Relaxed structures from a DFT study of the D023 Al3Zr(114) / 7.7 F atoms per nm² / D023 Al3Zr(114) junction

They can include metastable forms and reference structures, such as a clean host or a free molecule. Learned potentials proposed many of the starting structures, and made any amorphous part.

The stack (Al117F9Zr39), relaxed in r2SCAN under constraints:
165
Lattice="10.6865 0 0 2.9968 10.9143 0 0 0 35" pbc="T T F"
Zr 3.944 4.786 6.5
Zr 5.442 10.243 6.5
Al 5.217 0.035 6.559
Zr 7.989 0.741 6.619
Al 10.935 1.399 6.559
Al 3.1 2.083 6.564
Al 5.966 2.763 6.559
Al 8.832 3.443 6.555
Al 11.684 4.128 6.559
Al 6.716 5.492 6.559
Zr 9.487 6.198 6.619
Al 12.433 6.856 6.559
Al 4.599 7.54 6.564
Al 7.465 8.22 6.559
Al 10.331 8.901 6.555
Al 13.183 9.585 6.559
Al 9.581 0.303 8.919
Al 1.747 0.987 8.924
Zr 4.693 1.646 8.865
Al 7.465 2.352 8.924
Al 2.496 3.716 8.924
Al 5.348 4.4 8.929
Al 8.214 5.08 8.924
Al 11.08 5.761 8.919
Al 3.245 6.445 8.924
Zr 6.191 7.103 8.865
Al 8.963 7.809 8.924
Al 3.994 9.173 8.924
Al 6.846 9.857 8.929
Al 9.712 10.538 8.924
Zr 10.237 3.058 8.983
Zr 11.735 8.515 8.983
Zr 6.956 3.945 11.243
Al 7.605 6.708 11.249
Al 5.47 8.771 11.229
Zr 8.461 9.424 11.201
Al 3.263 0.578 11.295
Al 6.095 1.26 11.324
Al 8.99 1.95 11.317
Al 1.168 2.615 11.294
Al 4.005 3.289 11.311
Al 9.734 4.649 11.274
Al 4.757 6.023 11.283
Al 10.501 7.393 11.265
Al 2.635 8.075 11.281
Al 11.237 10.143 11.274
Zr 1.811 5.363 11.393
Zr 3.298 10.836 11.373
Zr 9.182 6.286 13.502
Al 6.871 8.352 13.47
Al 10.039 8.973 13.546
Zr 7.732 0.799 13.647
Al 6.223 5.602 13.626
Al 4.785 0.126 13.701
Al 10.486 1.513 13.695
Al 5.525 2.864 13.712
Al 11.181 4.235 13.673
Al 3.438 4.925 13.717
Al 11.981 6.914 13.741
Zr 4.045 7.696 13.705
Al 12.749 9.699 13.659
Al 4.894 10.405 13.662
Zr 2.554 2.245 13.81
Al 8.334 3.593 13.756
Al 8.408 8.37 15.499
F 8.506 6.485 15.655
Zr 9.969 3.066 15.989
Zr 11.492 8.61 15.961
Al 9.157 0.417 16.111
Al 4.237 1.758 16.119
Al 7.064 2.456 16.125
Al 2.909 6.585 16.093
Al 3.527 9.31 16.059
Zr 6.24 10.043 16.065
Al 1.285 1.132 16.166
Al 2.205 3.774 16.246
Zr 4.917 4.53 16.205
Al 5.501 7.344 16.156
Al 9.325 10.721 16.175
F 11.436 4.938 16.787
Al 7.422 5.525 16.806
F 10.286 7.141 17.078
F 9.102 4.85 17.287
F 7.757 6.916 17.912
Al 10.483 5.757 18.09
Zr 7.983 9.07 18.381
Al 2.401 7.947 18.456
Al 10.864 10.248 18.547
Zr 3.023 10.764 18.491
Al 2.885 0.458 18.579
Zr 5.599 1.245 18.625
Al 8.545 1.971 18.617
Al 0.901 2.548 18.592
Al 3.56 3.325 18.564
Al 4.382 6.034 18.594
Al 5.101 8.782 18.565
Al 6.345 3.942 18.731
F 11.776 6.623 18.918
F 10.869 4.288 19.04
F 10.032 8.589 19.066
F 9.398 6.171 19.397
Al 7.267 0.744 20.946
Al 2.98 4.889 20.943
Al 5.915 5.571 20.941
Al 6.662 8.257 20.892
Al 7.385 10.908 20.891
Al 10.109 1.491 20.975
Zr 2.417 2.081 20.95
Al 5.123 2.801 21.004
Al 8.612 6.227 21.037
Zr 3.893 7.581 20.963
Al 12.393 9.657 21.022
Al 4.473 10.337 20.98
Zr 7.863 3.457 21.158
Al 10.907 4.063 21.231
Zr 9.461 9.003 21.204
Al 11.781 6.971 21.332
Zr 4.645 4.415 23.313
Zr 6.137 9.875 23.285
Al 0.929 1.047 23.396
Al 3.77 1.719 23.432
Al 6.633 2.396 23.419
Al 9.505 3.071 23.442
Al 7.391 5.123 23.415
Zr 10.183 5.828 23.432
Al 5.309 7.173 23.396
Al 8.14 7.865 23.424
Al 3.176 9.217 23.401
Al 8.876 10.624 23.406
Zr 8.662 0.389 23.465
Al 1.736 3.755 23.458
Al 2.51 6.473 23.501
Al 10.999 8.561 23.476
Zr 5.4 1.279 25.718
Zr 6.899 6.736 25.718
Al 2.454 0.62 25.777
Al 8.172 1.985 25.777
Zr 10.944 2.691 25.837
Al 3.204 3.349 25.777
Al 6.056 4.033 25.782
Al 8.921 4.713 25.777
Al 11.787 5.393 25.773
Al 3.953 6.077 25.777
Al 9.671 7.442 25.777
Zr 12.443 8.148 25.837
Al 4.702 8.806 25.777
Al 7.554 9.49 25.782
Al 10.42 10.17 25.777
Al 13.286 10.851 25.773
Al 3.953 0.209 28.142
Al 6.805 0.893 28.147
Al 9.671 1.573 28.142
Al 1.85 2.253 28.137
Al 4.702 2.937 28.142
Zr 7.648 3.596 28.083
Al 10.42 4.302 28.142
Al 5.451 5.666 28.142
Al 8.303 6.35 28.147
Al 11.169 7.03 28.142
Al 3.348 7.711 28.137
Al 6.2 8.395 28.142
Zr 9.146 9.053 28.083
Al 11.918 9.759 28.142
Zr 2.505 5.008 28.202
Zr 4.004 10.465 28.202

The stack (Al114F9Zr38), relaxed in r2SCAN under constraints:
161
Lattice="10.6865 0 0 2.9968 10.9143 0 0 0 35" pbc="T T F"
Zr 3.944 4.786 6.5
Zr 5.442 10.243 6.5
Al 5.217 0.035 6.559
Zr 7.989 0.741 6.619
Al 10.935 1.399 6.559
Al 3.1 2.083 6.564
Al 5.966 2.763 6.559
Al 8.832 3.443 6.555
Al 11.684 4.128 6.559
Al 6.716 5.492 6.559
Zr 9.487 6.198 6.619
Al 12.433 6.856 6.559
Al 4.599 7.54 6.564
Al 7.465 8.22 6.559
Al 10.331 8.901 6.555
Al 13.183 9.585 6.559
Al 9.581 0.303 8.919
Al 1.747 0.987 8.924
Zr 4.693 1.646 8.865
Al 7.465 2.352 8.924
Al 2.496 3.716 8.924
Al 5.348 4.4 8.929
Al 8.214 5.08 8.924
Al 11.08 5.761 8.919
Al 3.245 6.445 8.924
Zr 6.191 7.103 8.865
Al 8.963 7.809 8.924
Al 3.994 9.173 8.924
Al 6.846 9.857 8.929
Al 9.712 10.538 8.924
Zr 10.237 3.058 8.983
Zr 11.735 8.515 8.983
Zr 6.967 3.948 11.211
Zr 8.465 9.417 11.204
Al 3.268 0.574 11.308
Al 6.074 1.266 11.301
Al 9.009 1.949 11.278
Al 1.167 2.615 11.273
Al 3.999 3.296 11.284
Al 9.726 4.663 11.312
Al 4.763 6.021 11.281
Al 7.581 6.717 11.302
Al 10.476 7.391 11.295
Al 2.634 8.067 11.298
Al 5.5 8.754 11.263
Al 11.241 10.108 11.276
Zr 1.795 5.364 11.382
Zr 3.313 10.832 11.356
Zr 7.759 0.841 13.507
Al 10.502 1.512 13.645
Al 6.243 5.595 13.637
Zr 9.16 6.313 13.644
Al 6.978 8.365 13.564
Al 4.825 0.181 13.694
Al 5.513 2.881 13.666
Al 8.32 3.612 13.744
Al 11.191 4.29 13.747
Al 3.417 4.918 13.661
Al 11.95 7.026 13.727
Zr 4.058 7.664 13.727
Al 10 9.04 13.656
Al 12.716 9.663 13.7
Al 4.933 10.369 13.652
Zr 2.541 2.237 13.76
F 9.072 6.709 15.755
Al 9.243 0.312 15.899
Al 6.995 2.098 15.923
Zr 9.968 3.052 16.008
Al 3.478 9.25 16.02
Al 1.313 1.043 16.051
Al 4.176 1.749 16.073
Al 2 3.833 16.112
Zr 4.812 4.481 16.112
Al 2.691 6.55 16.055
Zr 6.389 9.934 16.082
Al 5.347 7.271 16.232
F 10.645 8.627 16.678
F 8.104 8.815 16.752
F 6.712 4.606 17.168
F 9.119 4.599 17.169
Al 9.274 7.596 17.244
F 9.576 10.703 17.509
F 10.44 6.466 17.948
F 7.981 6.645 18.079
Al 11.023 9.85 18.071
Al 2.514 8.065 18.32
Al 2.871 0.591 18.411
Al 7.911 4.833 18.433
Zr 3.008 10.839 18.358
Zr 5.621 1.404 18.52
Al 0.74 2.679 18.466
Al 3.583 3.39 18.459
Zr 1.528 5.402 18.467
Al 4.37 6.085 18.488
Al 5.151 8.789 18.466
Al 8.583 1.95 18.584
F 9.675 8.66 18.783
Al 4.386 0.127 20.781
Al 7.228 0.814 20.802
Zr 2.375 2.18 20.773
Al 5.871 5.621 20.764
Zr 3.863 7.639 20.804
Al 6.638 8.31 20.785
Al 12.299 9.724 20.84
Al 4.447 10.411 20.838
Al 10.09 1.536 20.874
Al 5.113 2.928 20.857
Al 10.811 4.24 20.861
Al 2.953 4.958 20.892
Al 8.592 6.305 20.902
Zr 7.881 3.58 20.956
Al 11.623 6.991 20.979
Zr 9.402 9.03 20.999
Zr 6.097 9.966 23.133
Al 0.904 1.116 23.24
Al 3.755 1.798 23.239
Al 6.602 2.476 23.234
Al 9.515 3.149 23.22
Al 1.649 3.834 23.229
Zr 4.598 4.498 23.158
Al 7.355 5.212 23.226
Al 5.289 7.254 23.214
Al 11.007 8.606 23.25
Al 3.142 9.299 23.237
Al 8.849 10.682 23.233
Zr 8.623 0.456 23.298
Zr 10.13 5.912 23.321
Al 2.414 6.569 23.265
Al 8.099 7.938 23.256
Zr 5.356 1.355 25.541
Zr 6.855 6.812 25.541
Al 10.245 0.013 25.595
Al 2.41 0.697 25.6
Al 8.128 2.061 25.6
Al 3.16 3.425 25.6
Al 6.012 4.11 25.605
Al 8.877 4.79 25.6
Al 11.743 5.47 25.595
Al 3.909 6.154 25.6
Al 9.627 7.518 25.6
Al 4.658 8.883 25.6
Al 7.51 9.567 25.605
Al 10.376 10.247 25.6
Zr 10.9 2.767 25.66
Zr 12.399 8.224 25.66
Zr 7.604 3.672 27.906
Zr 9.102 9.129 27.906
Al 3.909 0.285 27.965
Al 6.761 0.97 27.97
Al 9.627 1.65 27.965
Al 1.806 2.33 27.96
Al 4.658 3.014 27.965
Al 10.376 4.378 27.965
Zr 2.461 5.084 28.024
Al 5.407 5.743 27.965
Al 8.259 6.427 27.97
Al 11.125 7.107 27.965
Al 3.304 7.787 27.96
Al 6.156 8.471 27.965
Al 11.874 9.835 27.965
Zr 3.96 10.542 28.024

One of the parted halves (Al59F5Zr19), relaxed in r2SCAN with the first 32 atoms held:
83
Lattice="10.6865 0 0 2.9968 10.9143 0 0 0 35" pbc="T T F"
Zr 3.944 4.786 6.5
Zr 5.442 10.243 6.5
Al 5.217 0.035 6.559
Zr 7.989 0.741 6.619
Al 10.935 1.399 6.559
Al 3.1 2.083 6.564
Al 5.966 2.763 6.559
Al 8.832 3.443 6.555
Al 11.684 4.128 6.559
Al 6.716 5.492 6.559
Zr 9.487 6.198 6.619
Al 12.433 6.856 6.559
Al 4.599 7.54 6.564
Al 7.465 8.22 6.559
Al 10.331 8.901 6.555
Al 13.183 9.585 6.559
Al 9.581 0.303 8.919
Al 1.747 0.987 8.924
Zr 4.693 1.646 8.865
Al 7.465 2.352 8.924
Al 2.496 3.716 8.924
Al 5.348 4.4 8.929
Al 8.214 5.08 8.924
Al 11.08 5.761 8.919
Al 3.245 6.445 8.924
Zr 6.191 7.103 8.865
Al 8.963 7.809 8.924
Al 3.994 9.173 8.924
Al 6.846 9.857 8.929
Al 9.712 10.538 8.924
Zr 10.237 3.058 8.983
Zr 11.735 8.515 8.983
Zr 6.976 3.957 11.196
Zr 8.468 9.406 11.22
Al 3.261 0.57 11.303
Al 6.078 1.257 11.304
Al 8.993 1.932 11.275
Al 1.166 2.611 11.266
Al 3.999 3.291 11.271
Al 9.746 4.666 11.292
Al 4.736 6.026 11.256
Al 7.579 6.73 11.322
Al 10.491 7.406 11.325
Al 2.644 8.075 11.274
Al 5.495 8.762 11.283
Al 11.234 10.112 11.302
Zr 1.796 5.365 11.394
Zr 3.295 10.834 11.356
Zr 7.708 0.829 13.549
Al 5.525 2.89 13.595
Al 8.404 3.556 13.622
Al 6.184 5.625 13.559
Zr 9.214 6.274 13.61
Al 4.756 0.121 13.669
Al 10.503 1.525 13.678
Zr 2.591 2.195 13.702
Al 3.37 4.927 13.69
Zr 4.022 7.681 13.692
Al 6.959 8.377 13.673
Al 12.7 9.691 13.72
Al 4.834 10.388 13.672
Al 11.289 4.278 13.761
Al 11.986 7.027 13.803
Al 9.945 9.025 13.759
Al 7.604 5.206 15.738
Al 7.053 2.512 15.892
Al 8.539 7.818 15.948
Al 9.166 0.473 15.962
Al 4.371 1.836 16.033
Zr 9.987 3.219 15.976
Zr 4.895 4.505 15.977
Al 1.208 1.109 16.071
Al 2.84 6.435 16.135
Al 5.622 7.224 16.065
Al 3.603 9.278 16.132
Zr 6.334 10.004 16.053
Al 2.207 3.749 16.15
Al 10.89 6.106 16.204
F 12.669 9.893 16.908
F 8.176 9.197 16.972
F 9.962 7.424 17.055
F 4.209 0.63 17.324
F 10.223 4.887 17.37

One of the parted halves (Al58F4Zr20), relaxed in r2SCAN with the first 32 atoms held:
82
Lattice="10.6865 0 0 2.9968 10.9143 0 0 0 35" pbc="T T F"
Zr 5.472 1.379 25.645
Zr 6.971 6.836 25.645
Al 10.361 0.036 25.699
Al 2.526 0.72 25.704
Al 8.244 2.085 25.704
Al 3.276 3.449 25.704
Al 6.128 4.133 25.709
Al 8.993 4.813 25.704
Al 11.859 5.494 25.699
Al 4.025 6.178 25.704
Al 9.743 7.542 25.704
Al 4.774 8.906 25.704
Al 7.626 9.59 25.709
Al 10.492 10.27 25.704
Zr 11.016 2.791 25.763
Zr 12.515 8.248 25.763
Zr 7.72 3.696 28.009
Zr 9.218 9.153 28.009
Al 4.025 0.309 28.069
Al 6.877 0.993 28.073
Al 9.743 1.673 28.069
Al 1.922 2.354 28.064
Al 4.774 3.038 28.069
Al 10.492 4.402 28.069
Zr 2.577 5.108 28.128
Al 5.523 5.766 28.069
Al 8.375 6.45 28.073
Al 11.241 7.13 28.069
Al 3.42 7.811 28.064
Al 6.272 8.495 28.069
Al 11.99 9.859 28.069
Zr 4.076 10.565 28.128
F 12.241 7.087 17.333
F 6.481 8.223 17.324
F 9.66 10.545 17.487
F 8.989 5.846 17.56
Al 3.664 3.286 18.43
Al 5.222 8.899 18.439
Al 2.864 0.689 18.462
Al 0.808 2.701 18.528
Zr 5.693 1.176 18.646
Al 6.427 3.903 18.573
Zr 1.739 5.397 18.612
Al 4.505 5.829 18.647
Al 12.77 8.284 18.609
Zr 3.161 10.854 18.636
Zr 7.206 6.636 18.675
Al 11.027 10.273 18.679
Al 8.737 1.973 18.751
Al 9.513 4.651 18.81
Zr 3.954 7.67 20.786
Al 4.416 0.144 20.878
Al 7.32 0.859 20.947
Al 5.191 2.907 20.913
Al 11.68 7.012 20.947
Al 6.732 8.363 20.872
Al 10.225 1.571 21.004
Zr 2.433 2.213 20.956
Al 11.028 4.313 21.042
Al 3.142 4.943 20.988
Al 5.967 5.62 20.983
Al 8.852 6.341 20.963
Al 12.462 9.769 21.039
Al 4.595 10.441 20.993
Zr 8.004 3.623 21.052
Zr 9.517 9.088 21.057
Zr 6.216 9.969 23.237
Al 6.722 2.498 23.338
Al 9.625 3.176 23.328
Zr 4.724 4.512 23.267
Al 7.48 5.236 23.335
Al 2.513 6.595 23.32
Al 5.362 7.275 23.317
Al 8.228 7.962 23.319
Al 11.121 8.632 23.328
Al 3.268 9.314 23.341
Al 8.967 10.685 23.329
Zr 8.73 0.483 23.416
Al 1.017 1.142 23.36
Al 3.864 1.814 23.364
Al 1.777 3.862 23.365
Zr 10.242 5.942 23.417

One of the parted halves (Al58F3Zr19), relaxed in r2SCAN with the first 32 atoms held:
80
Lattice="10.6865 0 0 2.9968 10.9143 0 0 0 35" pbc="T T F"
Zr 3.944 4.786 6.5
Zr 5.442 10.243 6.5
Al 5.217 0.035 6.559
Zr 7.989 0.741 6.619
Al 10.935 1.399 6.559
Al 3.1 2.083 6.564
Al 5.966 2.763 6.559
Al 8.832 3.443 6.555
Al 11.684 4.128 6.559
Al 6.716 5.492 6.559
Zr 9.487 6.198 6.619
Al 12.433 6.856 6.559
Al 4.599 7.54 6.564
Al 7.465 8.22 6.559
Al 10.331 8.901 6.555
Al 13.183 9.585 6.559
Al 9.581 0.303 8.919
Al 1.747 0.987 8.924
Zr 4.693 1.646 8.865
Al 7.465 2.352 8.924
Al 2.496 3.716 8.924
Al 5.348 4.4 8.929
Al 8.214 5.08 8.924
Al 11.08 5.761 8.919
Al 3.245 6.445 8.924
Zr 6.191 7.103 8.865
Al 8.963 7.809 8.924
Al 3.994 9.173 8.924
Al 6.846 9.857 8.929
Al 9.712 10.538 8.924
Zr 10.237 3.058 8.983
Zr 11.735 8.515 8.983
Zr 6.986 3.946 11.206
Zr 8.468 9.405 11.211
Al 3.231 0.584 11.262
Al 6.074 1.252 11.307
Al 8.991 1.927 11.285
Al 1.151 2.628 11.257
Al 3.998 3.306 11.264
Al 9.747 4.661 11.302
Al 4.75 6.034 11.278
Al 7.578 6.721 11.302
Al 10.487 7.387 11.316
Al 2.65 8.084 11.303
Al 5.509 8.765 11.31
Al 11.237 10.096 11.321
Zr 1.807 5.38 11.384
Zr 3.304 10.845 11.359
Al 4.629 0.134 13.573
Zr 7.702 0.806 13.565
Al 5.467 2.876 13.6
Al 6.241 5.572 13.572
Zr 9.197 6.255 13.557
Al 10.501 1.528 13.704
Zr 2.551 2.257 13.652
Al 8.385 3.568 13.678
Al 3.397 4.96 13.668
Zr 4.096 7.694 13.729
Al 7.049 8.342 13.682
Al 9.969 8.966 13.734
Al 4.815 10.419 13.72
Al 11.28 4.321 13.757
Al 11.976 7.038 13.844
Al 12.728 9.699 13.757
Al 9.136 10.798 15.723
Al 6.954 2.458 15.86
Al 7.671 5.075 15.939
Al 9.335 0.439 15.998
Al 4.159 1.794 16.012
Zr 10.006 3.232 15.975
Zr 4.874 4.49 15.982
Al 5.887 7.055 16.019
Zr 6.37 9.963 16.041
Al 3.432 9.375 16.072
Al 1.332 1.08 16.194
Al 2.128 3.835 16.165
Al 3.076 6.588 16.172
F 8.485 9.762 16.968
F 9.033 4.797 17.118
F 6.337 8.208 17.302

One of the parted halves (Al59F6Zr20), relaxed in r2SCAN with the first 32 atoms held:
85
Lattice="10.6865 0 0 2.9968 10.9143 0 0 0 35" pbc="T T F"
Zr 5.472 1.379 25.645
Zr 6.971 6.836 25.645
Al 10.361 0.036 25.699
Al 2.526 0.72 25.704
Al 8.244 2.085 25.704
Al 3.276 3.449 25.704
Al 6.128 4.133 25.709
Al 8.993 4.813 25.704
Al 11.859 5.494 25.699
Al 4.025 6.178 25.704
Al 9.743 7.542 25.704
Al 4.774 8.906 25.704
Al 7.626 9.59 25.709
Al 10.492 10.27 25.704
Zr 11.016 2.791 25.763
Zr 12.515 8.248 25.763
Zr 7.72 3.696 28.009
Zr 9.218 9.153 28.009
Al 4.025 0.309 28.069
Al 6.877 0.993 28.073
Al 9.743 1.673 28.069
Al 1.922 2.354 28.064
Al 4.774 3.038 28.069
Al 10.492 4.402 28.069
Zr 2.577 5.108 28.128
Al 5.523 5.766 28.069
Al 8.375 6.45 28.073
Al 11.241 7.13 28.069
Al 3.42 7.811 28.064
Al 6.272 8.495 28.069
Al 11.99 9.859 28.069
Zr 4.076 10.565 28.128
F 10.807 8.691 16.495
F 11.283 6.123 16.653
F 12.515 10.693 16.652
F 6.703 0.037 17.126
F 8.684 7.343 17.09
Al 10.388 7.323 17.616
Al 11.164 10.063 17.619
Al 3.687 3.352 18.415
Al 2.861 0.651 18.45
Al 6.501 4.026 18.509
Zr 1.636 5.369 18.515
Al 4.449 6.046 18.451
Al 5.142 8.799 18.499
Zr 3.096 10.829 18.529
Zr 5.741 1.288 18.61
Al 0.764 2.671 18.579
Zr 7.255 6.764 18.616
Al 2.332 8.106 18.722
F 9.953 8.922 18.695
Al 8.683 1.982 18.851
Al 9.437 4.692 18.856
Al 4.456 0.173 20.856
Al 7.301 0.859 20.95
Al 5.194 2.935 20.907
Al 3.15 4.947 20.923
Al 5.941 5.635 20.914
Al 6.721 8.39 20.864
Al 4.614 10.421 20.946
Al 10.243 1.533 21.031
Zr 2.456 2.206 20.955
Al 11.006 4.265 21.028
Al 8.807 6.352 20.959
Al 11.72 6.967 20.99
Zr 3.975 7.658 20.991
Zr 9.498 9.078 20.996
Al 12.475 9.755 20.997
Zr 7.982 3.628 21.11
Zr 6.234 9.976 23.232
Al 6.713 2.493 23.336
Al 9.626 3.173 23.34
Zr 4.718 4.519 23.252
Al 7.468 5.243 23.34
Al 2.516 6.593 23.339
Al 8.23 7.964 23.324
Al 11.113 8.632 23.315
Al 3.263 9.318 23.343
Al 8.975 10.685 23.322
Zr 8.735 0.477 23.414
Al 1.028 1.132 23.357
Al 3.872 1.817 23.357
Al 1.779 3.863 23.351
Zr 10.24 5.944 23.413
Al 5.372 7.277 23.367

One of the parted halves (Al58F2Zr19), relaxed in r2SCAN with the first 32 atoms held:
79
Lattice="10.6865 0 0 2.9968 10.9143 0 0 0 35" pbc="T T F"
Zr 3.944 4.786 6.5
Zr 5.442 10.243 6.5
Al 5.217 0.035 6.559
Zr 7.989 0.741 6.619
Al 10.935 1.399 6.559
Al 3.1 2.083 6.564
Al 5.966 2.763 6.559
Al 8.832 3.443 6.555
Al 11.684 4.128 6.559
Al 6.716 5.492 6.559
Zr 9.487 6.198 6.619
Al 12.433 6.856 6.559
Al 4.599 7.54 6.564
Al 7.465 8.22 6.559
Al 10.331 8.901 6.555
Al 13.183 9.585 6.559
Al 9.581 0.303 8.919
Al 1.747 0.987 8.924
Zr 4.693 1.646 8.865
Al 7.465 2.352 8.924
Al 2.496 3.716 8.924
Al 5.348 4.4 8.929
Al 8.214 5.08 8.924
Al 11.08 5.761 8.919
Al 3.245 6.445 8.924
Zr 6.191 7.103 8.865
Al 8.963 7.809 8.924
Al 3.994 9.173 8.924
Al 6.846 9.857 8.929
Al 9.712 10.538 8.924
Zr 10.237 3.058 8.983
Zr 11.735 8.515 8.983
Zr 6.983 3.948 11.188
Zr 8.474 9.403 11.217
Al 3.233 0.582 11.262
Al 6.06 1.258 11.299
Al 8.995 1.93 11.287
Al 1.149 2.629 11.272
Al 3.995 3.306 11.265
Al 9.75 4.663 11.31
Al 4.747 6.035 11.272
Al 7.589 6.718 11.307
Al 10.487 7.388 11.33
Al 2.645 8.084 11.3
Al 5.508 8.762 11.297
Al 11.238 10.097 11.317
Zr 3.304 10.84 11.348
Zr 1.809 5.386 11.399
Zr 7.692 0.822 13.53
Al 6.236 5.565 13.547
Al 4.661 0.14 13.553
Al 5.481 2.886 13.597
Al 8.423 3.544 13.645
Zr 9.19 6.249 13.597
Al 10.499 1.523 13.719
Zr 2.565 2.246 13.67
Al 3.406 4.954 13.68
Zr 4.089 7.697 13.725
Al 7.033 8.342 13.652
Al 12.712 9.711 13.743
Al 4.811 10.425 13.7
Al 11.271 4.309 13.8
Al 9.941 8.978 13.8
Al 11.974 7.042 13.864
Al 6.992 2.445 15.842
Al 7.64 5.074 15.776
Al 9.128 10.698 15.767
Al 9.266 0.401 15.992
Zr 4.885 4.47 16.002
Al 5.896 7.051 16.001
Al 3.404 9.375 16.044
Zr 6.336 9.946 15.992
Al 4.205 1.74 16.072
Al 2.164 3.837 16.135
Al 1.324 1.063 16.175
Zr 9.983 3.227 16.173
Al 3.096 6.567 16.175
F 6.425 8.219 17.261
F 9.834 3.882 17.976

One of the parted halves (Al59F7Zr20), relaxed in r2SCAN with the first 32 atoms held:
86
Lattice="10.6865 0 0 2.9968 10.9143 0 0 0 35" pbc="T T F"
Zr 5.472 1.379 25.645
Zr 6.971 6.836 25.645
Al 10.361 0.036 25.699
Al 2.526 0.72 25.704
Al 8.244 2.085 25.704
Al 3.276 3.449 25.704
Al 6.128 4.133 25.709
Al 8.993 4.813 25.704
Al 11.859 5.494 25.699
Al 4.025 6.178 25.704
Al 9.743 7.542 25.704
Al 4.774 8.906 25.704
Al 7.626 9.59 25.709
Al 10.492 10.27 25.704
Zr 11.016 2.791 25.763
Zr 12.515 8.248 25.763
Zr 7.72 3.696 28.009
Zr 9.218 9.153 28.009
Al 4.025 0.309 28.069
Al 6.877 0.993 28.073
Al 9.743 1.673 28.069
Al 1.922 2.354 28.064
Al 4.774 3.038 28.069
Al 10.492 4.402 28.069
Zr 2.577 5.108 28.128
Al 5.523 5.766 28.069
Al 8.375 6.45 28.073
Al 11.241 7.13 28.069
Al 3.42 7.811 28.064
Al 6.272 8.495 28.069
Al 11.99 9.859 28.069
Zr 4.076 10.565 28.128
F 9.832 7.126 14.442
Al 10.08 7.393 16.033
F 10.799 8.926 16.342
F 11.201 6.296 16.705
F 8.594 7.39 16.897
F 6.769 0.1 17.233
F 4.146 0.445 17.288
Al 11.106 10.022 17.886
Al 2.775 0.599 18.415
Al 4.435 6.089 18.441
Al 3.648 3.485 18.505
Al 6.481 4.053 18.5
Zr 1.56 5.44 18.538
Al 5.143 8.778 18.499
Zr 5.653 1.343 18.615
Al 11.404 2.694 18.564
Zr 7.303 6.776 18.605
Al 2.507 8.116 18.582
Zr 3.11 10.802 18.661
Al 8.69 1.891 18.819
Al 9.343 4.597 18.793
F 9.963 8.997 18.774
Al 4.47 0.184 20.888
Al 7.318 0.846 20.929
Zr 2.469 2.198 20.887
Al 5.201 2.95 20.916
Al 3.136 4.964 20.907
Al 5.956 5.64 20.899
Al 8.903 6.3 20.898
Al 6.725 8.389 20.852
Al 10.23 1.535 21.041
Al 10.981 4.279 21.01
Al 11.74 6.969 20.995
Zr 3.976 7.665 21.006
Zr 9.506 9.063 20.959
Al 12.478 9.753 21.023
Al 4.597 10.411 20.995
Zr 7.981 3.599 21.102
Zr 4.716 4.521 23.247
Zr 6.236 9.971 23.234
Al 3.867 1.819 23.34
Al 6.709 2.492 23.332
Al 9.627 3.169 23.336
Al 1.771 3.875 23.341
Al 7.471 5.241 23.335
Al 2.511 6.592 23.346
Al 8.233 7.954 23.314
Al 11.117 8.629 23.306
Al 8.979 10.676 23.32
Zr 8.73 0.481 23.429
Al 1.027 1.137 23.362
Zr 10.236 5.937 23.419
Al 5.378 7.271 23.369
Al 3.261 9.319 23.361

One of the parted halves (Al58F6Zr19), relaxed in r2SCAN with the first 32 atoms held:
83
Lattice="10.6865 0 0 2.9968 10.9143 0 0 0 35" pbc="T T F"
Zr 3.944 4.786 6.5
Zr 5.442 10.243 6.5
Al 5.217 0.035 6.559
Zr 7.989 0.741 6.619
Al 10.935 1.399 6.559
Al 3.1 2.083 6.564
Al 5.966 2.763 6.559
Al 8.832 3.443 6.555
Al 11.684 4.128 6.559
Al 6.716 5.492 6.559
Zr 9.487 6.198 6.619
Al 12.433 6.856 6.559
Al 4.599 7.54 6.564
Al 7.465 8.22 6.559
Al 10.331 8.901 6.555
Al 13.183 9.585 6.559
Al 9.581 0.303 8.919
Al 1.747 0.987 8.924
Zr 4.693 1.646 8.865
Al 7.465 2.352 8.924
Al 2.496 3.716 8.924
Al 5.348 4.4 8.929
Al 8.214 5.08 8.924
Al 11.08 5.761 8.919
Al 3.245 6.445 8.924
Zr 6.191 7.103 8.865
Al 8.963 7.809 8.924
Al 3.994 9.173 8.924
Al 6.846 9.857 8.929
Al 9.712 10.538 8.924
Zr 10.237 3.058 8.983
Zr 11.735 8.515 8.983
Zr 6.987 3.954 11.203
Zr 8.472 9.408 11.212
Al 3.245 0.572 11.283
Al 6.082 1.254 11.307
Al 8.993 1.925 11.295
Al 1.144 2.628 11.286
Al 3.988 3.296 11.26
Al 9.749 4.662 11.292
Al 4.747 6.043 11.256
Al 7.58 6.729 11.291
Al 10.493 7.397 11.317
Al 2.64 8.084 11.285
Al 5.504 8.764 11.288
Al 11.236 10.107 11.314
Zr 1.802 5.379 11.373
Zr 3.306 10.845 11.368
Zr 9.205 6.268 13.534
Al 4.7 0.141 13.627
Zr 7.706 0.801 13.586
Al 5.474 2.874 13.585
Al 3.444 4.927 13.588
Al 6.243 5.602 13.566
Al 7.022 8.366 13.631
Al 10.49 1.486 13.743
Zr 2.534 2.255 13.729
Al 8.435 3.569 13.651
Al 11.276 4.306 13.738
Zr 4.059 7.685 13.687
Al 12.731 9.678 13.729
Al 4.868 10.401 13.679
Al 9.98 8.98 13.757
Al 11.972 7.012 13.869
Al 7 2.564 15.794
Zr 4.906 4.498 15.944
Al 7.691 5.166 15.894
Al 5.871 7.149 15.922
Zr 10.031 3.23 16.02
Zr 6.429 9.958 16.007
Al 9.311 10.783 15.957
Al 1.405 1.027 16.142
Al 4.235 1.779 16.067
Al 3.06 6.492 16.054
Al 9.069 0.578 16.238
Al 2.252 3.859 16.216
Al 3.739 9.164 16.289
F 8.382 9.585 16.893
F 12.909 10.021 16.862
F 9.012 4.888 17.069
F 10.617 10.812 17.223
F 11.554 4.054 17.342
F 2.963 7.773 17.315
